Relaxed structures: P21/c SrNb2O6(101) on P63/m Si3N4(11-20)

1 cell of SrNb2O6(101) on 2 of Si3N4(11-20), with [010] along [0001]; the film is strained by +3.9% and −2.2% in the plane and −0.5% along its normal. The learned potential PET-MAD placed the film on the substrate, for up to three pairs of terminations. DFT then relaxed up to 6 Å on each side of the interface, with the rest of the substrate held and the rest of the film rigid, and the same atoms of each slab alone.

The interface (80 N, 24 Nb, 72 O, 60 Si and 12 Sr atoms), relaxed in r2SCAN+rVV10:
248
Lattice="5.8054 0 0 0 13.1585 0 0 0 53.76" pbc="T T F"
N 2.175 8.691 7.193
N 5.078 8.691 7.193
Si 0.724 8.297 7.771
Si 3.627 8.297 7.771
N 0.724 6.361 8.056
N 3.627 6.361 8.056
N 0.724 2.195 8.495
N 3.627 2.195 8.495
Si 2.176 5.62 8.472
Si 5.078 5.62 8.472
Si 2.176 2.518 9.169
Si 5.078 2.518 9.169
N 2.175 4.357 9.531
N 5.078 4.357 9.531
N 0.725 8.643 9.615
N 3.627 8.643 9.615
Si 0.727 10.052 10.468
Si 3.63 10.052 10.468
N 2.178 10.934 10.668
N 5.081 10.934 10.668
N 2.176 2.006 10.925
N 5.079 2.006 10.925
Si 0.727 7.56 10.909
Si 3.63 7.56 10.909
N 2.179 6.654 11.035
N 5.081 6.654 11.035
Si 2.177 4.881 11.136
Si 5.079 4.881 11.136
Si 0.725 1.583 11.72
Si 3.627 1.583 11.72
N 0.724 12.981 11.946
N 3.627 12.981 11.946
N 0.725 4.542 11.981
N 3.628 4.542 11.981
Si 2.176 12.086 12.014
Si 5.079 12.086 12.014
N 0.727 8.869 12.199
N 3.63 8.869 12.199
Si 2.178 9.284 13.159
Si 5.081 9.284 13.159
N 0.726 2.193 13.353
N 3.628 2.193 13.353
N 2.177 10.965 13.353
N 5.08 10.965 13.353
Si 0.726 3.907 13.569
Si 3.628 3.907 13.569
N 2.177 4.407 14.376
N 5.08 4.407 14.376
Si 0.726 1.149 14.731
Si 3.628 1.149 14.731
N 2.177 8.551 14.724
N 5.08 8.551 14.724
N 2.177 0.201 14.759
N 5.08 0.201 14.759
Si 2.177 11.636 14.946
Si 5.08 11.636 14.946
Si 0.726 8.101 15.56
Si 3.628 8.101 15.56
N 0.726 6.378 15.746
N 3.628 6.378 15.746
Si 2.177 5.43 15.775
Si 5.08 5.43 15.775
N 0.726 11.187 15.782
N 3.628 11.187 15.782
N 0.726 2.172 16.13
N 3.628 2.172 16.13
Si 2.177 2.672 16.937
Si 5.08 2.672 16.937
N 2.177 4.386 17.152
N 5.08 4.386 17.152
N 0.726 8.772 17.152
N 3.628 8.772 17.152
Si 0.726 10.487 17.367
Si 3.628 10.487 17.367
N 2.177 10.986 18.174
N 5.08 10.986 18.174
N 2.177 1.972 18.522
N 5.08 1.972 18.522
Si 0.726 7.729 18.529
Si 3.628 7.729 18.529
N 2.177 6.78 18.558
N 5.08 6.78 18.558
Si 2.177 5.057 18.744
Si 5.08 5.057 18.744
Si 0.726 1.522 19.358
Si 3.628 1.522 19.358
N 0.726 12.958 19.544
N 3.628 12.958 19.544
N 0.726 4.608 19.58
N 3.628 4.608 19.58
Si 2.177 12.009 19.573
Si 5.08 12.009 19.573
N 0.726 8.752 19.928
N 3.628 8.752 19.928
Si 2.177 9.251 20.735
Si 5.08 9.251 20.735
N 0.727 2.154 20.944
N 3.63 2.158 20.944
N 5.077 10.965 20.936
N 2.171 10.968 20.951
Si 0.728 3.84 21.13
Si 3.632 3.846 21.131
N 2.178 4.259 22.057
N 5.085 4.255 22.076
N 5.081 0.151 22.345
Si 0.73 1.036 22.297
Si 3.632 1.04 22.297
N 2.194 8.659 22.332
N 5.08 8.661 22.329
N 2.182 0.148 22.363
Si 2.171 11.538 22.638
Si 5.074 11.543 22.601
N 3.647 6.498 23.115
N 0.738 6.535 23.186
Si 0.734 8.325 23.168
Si 3.639 8.274 23.217
Si 2.195 5.638 23.307
Si 5.094 5.632 23.332
N 3.64 11.141 23.434
N 0.699 11.15 23.444
N 0.732 2.211 23.613
N 3.645 2.222 23.612
Si 2.187 3.097 23.778
Si 5.095 3.119 23.794
N 2.185 4.528 24.564
N 5.169 4.539 24.613
N 3.642 8.744 24.812
N 0.726 8.801 24.784
Si 3.605 10.533 25.199
Si 0.712 10.611 25.248
Si 0.747 7.454 25.74
N 2.174 11.011 25.845
N 5.047 10.851 26.042
N 2.206 6.722 26.084
N 5.118 6.74 26.22
Si 3.641 7.739 26.227
Si 2.283 4.926 26.307
Si 5.122 4.91 26.418
N 3.677 4.287 26.817
N 0.834 4.396 26.975
O 3.55 8.828 27.416
O 2.378 2.207 28.207
O 0.694 13.009 28.313
O 3.326 6.534 28.539
Nb 4.455 10.205 28.496
Nb 1.241 3.408 28.859
O 0.501 10.338 28.94
O 3.379 11.651 28.871
Sr 4.307 0.962 29.041
O 5.126 4.223 29.006
Sr 1.714 8.112 29.605
Nb 1.349 12.102 29.667
Nb 4.059 5.48 29.809
O 2.183 4.548 29.963
O 4.09 9.184 29.986
O 0.409 2.198 30.101
O 5.513 6.649 30.431
O 2.455 0.373 30.652
O 5.793 12.696 30.845
O 3.027 6.811 31.253
O 2.101 10.903 31.435
O 4.369 4.283 31.548
Nb 1.091 1.284 31.764
Nb 4.507 7.863 31.841
O 0.531 8.72 31.783
Sr 1.134 5.263 32.182
O 2.105 2.763 32.305
O 5.004 1.621 32.423
Sr 3.987 12.377 32.563
O 3.489 9.073 32.87
Nb 1.547 9.887 32.888
Nb 4.067 3.196 32.99
O 5.075 6.742 33.221
O 1.483 0.229 33.287
O 0.094 10.934 33.545
O 3.005 4.862 33.898
O 5.471 4.04 33.976
O 2.57 11.13 34.331
O 1.195 8.628 34.551
O 3.404 2.219 34.668
Nb 4.406 5.714 34.887
O 5.043 13.088 34.937
Nb 1.145 12.236 34.961
Sr 4.431 9.629 35.28
O 3.451 7.243 35.45
O 0.549 6.074 35.55
Sr 1.535 3.687 35.716
Nb 4.052 1.08 36.046
O 2.137 0.234 36.06
Nb 1.499 7.606 36.118
O 0.498 11.098 36.332
O 4.093 4.691 36.448
O 5.476 2.187 36.67
O 2.566 9.278 37.026
O 0.096 8.458 37.099
O 3.001 2.381 37.458
O 4.379 13.037 37.673
O 2.163 6.635 37.794
Nb 1.165 10.126 38.02
Nb 4.42 3.496 38.079
O 0.527 4.343 38.063
Sr 1.133 0.888 38.405
O 2.116 11.662 38.577
O 5.021 10.487 38.676
Sr 4.031 8.101 38.845
O 3.428 4.645 39.186
Nb 1.514 5.491 39.173
Nb 4.067 12.021 39.238
O 5.069 2.357 39.456
O 1.478 9.106 39.574
O 0.094 6.603 39.795
O 3.005 0.532 40.148
O 5.471 12.868 40.226
O 2.57 6.8 40.581
O 1.195 4.298 40.801
O 3.404 11.047 40.919
Nb 4.411 1.328 41.17
Nb 1.136 7.858 41.25
O 5.03 8.755 41.176
Sr 4.487 5.295 41.505
O 3.49 2.923 41.684
O 0.582 1.752 41.813
Sr 1.508 12.399 41.9
Nb 1.595 3.271 42.295
Nb 4.014 9.882 42.275
O 2.139 9.045 42.358
O 0.537 6.742 42.591
O 4.002 0.362 42.705
O 5.397 11.001 42.931
O 2.658 4.976 43.187
O 0.237 4.065 43.445
O 2.945 11.108 43.776
O 4.553 8.612 43.884
O 2.31 2.354 44.033
O 0.43 0.003 44.132
Nb 1.31 5.59 44.411
Nb 4.351 12.224 44.449
Sr 0.982 9.686 44.636
O 2.081 7.367 44.944
Nb 1.512 1.101 45.134
Sr 4.254 3.55 45.109
O 5.175 5.901 45.127
Nb 4.015 7.433 45.21
O 3.174 0.18 45.591
O 5.165 11.229 45.659
O 2.078 4.74 45.766
O 0.393 2.017 46.171
O 4.401 8.302 46.649

The strained slab of P21/c SrNb2O6(101) alone (24 Nb, 72 O and 12 Sr atoms), relaxed in r2SCAN+rVV10:
108
Lattice="5.8054 0 0 0 13.1585 0 0 0 33.6" pbc="T T F"
O 4.194 9.444 7.195
O 2.357 2.509 7.706
O 0.652 12.922 8.124
O 3.379 6.468 8.217
O 5.35 4.33 8.291
Nb 1.228 3.429 8.727
Nb 4.555 10.274 8.656
O 3.375 11.801 8.75
Sr 4.309 0.99 8.774
O 0.679 10.315 8.964
Sr 1.75 8 9.248
Nb 4.186 5.454 9.415
Nb 1.456 12.089 9.475
O 2.293 4.545 9.727
O 0.449 2.194 9.859
O 3.999 9.072 9.963
O 5.588 6.578 10.108
O 2.523 0.465 10.441
O 0.099 12.737 10.701
O 3.131 6.694 10.943
O 4.525 4.166 11.164
O 2.2 10.948 11.278
O 0.588 8.663 11.523
Nb 1.151 1.251 11.59
Nb 4.521 7.814 11.585
Sr 1.215 5.283 11.969
O 2.159 2.785 12.062
O 5.067 1.617 12.206
Sr 4.048 12.395 12.36
Nb 1.598 9.835 12.632
Nb 4.124 3.203 12.705
O 3.508 8.95 12.678
O 5.136 6.672 12.96
O 1.594 0.244 13.089
O 0.157 10.9 13.294
O 3.069 4.829 13.647
O 5.535 4.006 13.725
O 2.633 11.097 14.08
O 1.259 8.595 14.3
O 3.468 2.185 14.418
Nb 4.47 5.68 14.637
Nb 1.209 12.202 14.71
O 5.107 13.055 14.687
Sr 4.495 9.595 15.03
O 3.514 7.21 15.199
O 0.613 6.04 15.299
Sr 1.599 3.654 15.465
O 2.2 0.2 15.809
Nb 4.116 1.046 15.795
Nb 1.563 7.573 15.867
O 0.562 11.065 16.081
O 4.157 4.658 16.197
O 5.539 2.154 16.42
O 0.16 8.425 16.849
O 2.63 9.245 16.775
O 3.065 2.348 17.208
O 4.442 13.004 17.423
O 2.226 6.602 17.543
Nb 4.484 3.463 17.829
O 0.591 4.31 17.812
Nb 1.229 10.092 17.77
Sr 1.197 0.855 18.155
O 2.179 11.628 18.326
O 5.084 10.453 18.425
Sr 4.095 8.068 18.595
O 3.492 4.612 18.935
Nb 1.578 5.457 18.922
Nb 4.131 11.988 18.987
O 5.133 2.324 19.205
O 1.542 9.073 19.324
O 0.157 6.57 19.544
O 3.069 0.499 19.898
O 5.535 12.835 19.976
O 2.633 6.767 20.33
O 1.259 4.265 20.551
O 3.468 11.014 20.668
Nb 4.475 1.295 20.919
O 5.093 8.722 20.925
Nb 1.199 7.825 20.999
Sr 4.551 5.262 21.254
O 3.553 2.89 21.434
O 0.646 1.719 21.563
Sr 1.572 12.366 21.65
Nb 1.659 3.237 22.044
Nb 4.078 9.848 22.024
O 2.203 9.011 22.107
O 0.601 6.708 22.34
O 4.065 0.329 22.454
O 5.461 10.968 22.681
O 2.721 4.943 22.937
O 0.3 4.031 23.195
O 3.009 11.075 23.525
O 4.617 8.578 23.633
O 2.373 2.32 23.782
O 0.493 13.129 23.881
Nb 1.373 5.557 24.16
Nb 4.414 12.191 24.199
Sr 1.046 9.652 24.385
O 2.144 7.334 24.693
Nb 1.576 1.067 24.884
Sr 4.318 3.517 24.859
O 5.239 5.867 24.877
Nb 4.078 7.399 24.959
O 3.238 0.147 25.341
O 5.229 11.195 25.409
O 2.142 4.706 25.515
O 0.457 1.983 25.921
O 4.465 8.268 26.398

The interface (80 N, 24 Nb, 72 O, 60 Si and 12 Sr atoms), relaxed in r2SCAN+rVV10:
248
Lattice="5.8054 0 0 0 13.1585 0 0 0 53.76" pbc="T T F"
N 2.174 0.31 6.926
N 5.076 0.31 6.926
Si 0.723 1.399 6.918
Si 3.625 1.399 6.918
Si 2.177 12.026 7.745
Si 5.08 12.026 7.745
N 0.725 11.304 8.13
N 3.628 11.304 8.13
N 0.723 2.19 8.425
N 3.626 2.19 8.425
Si 2.175 2.754 9.26
Si 5.078 2.754 9.26
N 0.726 8.762 9.438
N 3.628 8.762 9.438
N 2.178 4.4 9.478
N 5.081 4.4 9.478
Si 0.726 10.371 9.752
Si 3.628 10.371 9.752
N 2.176 11.067 10.43
N 5.079 11.067 10.43
N 2.176 1.888 10.789
N 5.079 1.888 10.789
Si 0.725 7.73 10.788
Si 3.628 7.73 10.788
N 2.176 6.799 10.9
N 5.078 6.799 10.9
Si 2.176 5.08 11.027
Si 5.079 5.08 11.027
Si 0.725 1.514 11.646
Si 3.628 1.514 11.646
N 0.725 4.628 11.897
N 3.627 4.628 11.897
Si 2.177 12.023 11.89
Si 5.079 12.023 11.89
N 0.725 12.953 11.87
N 3.628 12.953 11.87
N 0.725 8.768 12.233
N 3.628 8.768 12.233
Si 2.177 9.241 13.024
Si 5.08 9.241 13.024
N 0.726 2.193 13.241
N 3.628 2.193 13.241
N 2.177 10.965 13.241
N 5.08 10.965 13.241
Si 0.726 3.907 13.456
Si 3.628 3.907 13.456
N 2.177 4.407 14.263
N 5.08 4.407 14.263
N 2.177 0.201 14.647
N 5.08 0.201 14.647
Si 0.726 1.149 14.618
Si 3.628 1.149 14.618
N 2.177 8.551 14.611
N 5.08 8.551 14.611
Si 2.177 11.636 14.833
Si 5.08 11.636 14.833
Si 0.726 8.101 15.447
Si 3.628 8.101 15.447
N 0.726 6.378 15.633
N 3.628 6.378 15.633
Si 2.177 5.43 15.662
Si 5.08 5.43 15.662
N 0.726 11.187 15.669
N 3.628 11.187 15.669
N 0.726 2.172 16.017
N 3.628 2.172 16.017
Si 2.177 2.672 16.824
Si 5.08 2.672 16.824
N 2.177 4.386 17.04
N 5.08 4.386 17.04
N 0.726 8.772 17.04
N 3.628 8.772 17.04
Si 0.726 10.487 17.255
Si 3.628 10.487 17.255
N 2.177 10.986 18.062
N 5.08 10.986 18.062
N 2.177 1.972 18.41
N 5.08 1.972 18.41
N 2.177 6.78 18.445
N 5.08 6.78 18.445
Si 0.726 7.729 18.417
Si 3.628 7.729 18.417
Si 2.177 5.057 18.632
Si 5.08 5.057 18.632
Si 0.726 1.522 19.246
Si 3.628 1.522 19.246
N 0.726 12.958 19.432
N 3.628 12.958 19.432
N 0.726 4.608 19.468
N 3.628 4.608 19.468
Si 2.177 12.009 19.461
Si 5.08 12.009 19.461
N 0.726 8.752 19.816
N 3.628 8.752 19.816
Si 2.177 9.251 20.623
Si 5.08 9.251 20.623
N 3.634 2.16 20.841
N 2.175 10.977 20.847
N 0.729 2.159 20.879
N 5.082 10.978 20.85
Si 0.729 3.888 21.033
Si 3.629 3.878 21.035
N 2.176 4.316 21.848
N 5.085 4.316 21.841
Si 0.738 1.102 22.238
Si 3.638 1.154 22.236
N 2.179 8.572 22.186
N 5.079 8.575 22.192
N 2.193 0.196 22.321
N 5.085 0.198 22.327
Si 2.182 11.6 22.462
Si 5.08 11.601 22.468
N 0.729 6.366 22.976
N 3.631 6.353 22.988
Si 0.728 8.071 23.002
Si 3.627 8.061 23.002
Si 2.174 5.469 23.167
Si 5.089 5.469 23.16
N 0.731 11.193 23.321
N 3.627 11.18 23.311
N 3.638 2.237 23.62
N 0.749 2.045 23.873
Si 2.28 2.963 24.407
Si 5.012 2.954 24.389
N 2.153 4.587 24.624
N 5.127 4.577 24.606
N 0.739 8.604 24.605
N 3.61 8.593 24.606
Si 3.62 10.25 24.806
Si 0.726 10.257 24.823
Si 0.746 1.363 25.582
N 5.06 10.742 25.639
N 2.189 10.742 25.676
N 2.187 2.19 26.038
N 5.094 2.175 26.002
N 0.729 12.992 26.204
N 3.629 13.01 26.499
Si 5.09 12.11 26.589
Si 3.648 1.557 26.724
Si 2.162 12.084 26.69
O 4.4 4.845 27.829
Sr 0.442 3.373 28.143
O 5.378 11.732 28.161
O 3.753 1.924 28.328
O 1.757 6.471 28.672
O 0.084 8.841 28.653
Nb 3.494 5.723 29.064
Nb 1.164 12.467 29.121
O 0.35 0.987 29.276
Sr 4.137 10.235 29.648
O 3.043 12.714 29.578
Nb 0.755 7.703 29.802
O 4.698 6.808 30.007
Nb 4.124 1.099 30.106
O 2.991 4.425 30.252
O 0.874 11.175 30.4
O 2.244 8.738 30.545
O 5.107 2.754 30.837
O 2.754 1.837 31.097
O 5.593 8.905 31.402
O 4.838 0.004 31.607
O 1.221 6.404 31.558
Nb 3.733 3.555 31.966
Nb 1.23 9.972 31.983
O 3.16 10.898 31.967
Sr 3.74 7.465 32.338
O 4.719 5.07 32.482
O 1.858 3.867 32.629
Sr 0.834 1.54 32.706
Nb 0.891 5.444 33.093
O 0.245 11.163 33.083
Nb 4.16 12.018 33.071
O 1.937 8.908 33.377
O 4.161 2.48 33.455
O 2.739 13.144 33.68
O 5.65 7.073 34.033
O 2.311 6.25 34.111
O 5.215 0.182 34.466
O 3.84 10.839 34.686
O 0.244 4.429 34.804
Nb 1.246 7.924 35.023
Nb 3.791 1.288 35.096
O 1.883 2.14 35.072
Sr 1.271 11.839 35.416
O 0.291 9.454 35.585
O 3.194 8.284 35.685
Sr 4.181 5.898 35.851
O 4.782 2.444 36.195
Nb 0.892 3.29 36.181
Nb 4.144 9.816 36.253
O 3.144 0.15 36.467
O 0.933 6.902 36.583
O 2.316 4.398 36.806
O 2.742 10.669 37.235
O 5.212 11.489 37.161
O 5.647 4.591 37.594
O 1.219 2.089 37.809
O 4.808 8.846 37.929
Nb 1.26 5.707 38.215
O 3.172 6.554 38.198
Nb 3.811 12.336 38.156
Sr 3.778 3.099 38.541
O 4.761 0.714 38.712
O 1.861 12.697 38.811
Sr 0.871 10.312 38.981
O 0.268 6.856 39.321
Nb 4.16 7.701 39.308
Nb 0.907 1.073 39.373
O 1.909 4.568 39.591
O 4.124 11.317 39.71
O 2.739 8.814 39.931
O 5.65 2.743 40.284
O 2.311 1.92 40.361
O 5.215 9.011 40.717
O 3.84 6.509 40.937
O 0.244 0.099 41.054
Nb 1.251 3.539 41.305
O 1.87 10.966 41.311
Nb 3.781 10.069 41.385
Sr 1.327 7.506 41.64
O 0.329 5.134 41.82
O 3.228 3.963 41.949
Sr 4.154 1.451 42.036
Nb 4.241 5.481 42.43
Nb 0.854 12.092 42.41
O 4.785 11.255 42.493
O 3.183 8.952 42.726
O 0.842 2.573 42.84
O 2.237 0.053 43.067
O 5.303 7.187 43.323
O 2.882 6.275 43.581
O 5.591 0.16 43.911
O 1.394 10.822 44.019
O 4.955 4.564 44.168
O 3.075 2.214 44.267
Nb 3.955 7.801 44.546
Nb 1.19 1.276 44.585
Sr 3.627 11.896 44.771
O 4.726 9.578 45.079
Sr 1.094 5.761 45.245
Nb 4.157 3.311 45.27
O 2.015 8.111 45.263
Nb 0.855 9.643 45.345
O 0.014 2.391 45.727
O 2.005 0.281 45.795
O 4.724 6.95 45.901
O 3.039 4.227 46.307
O 1.241 10.512 46.784
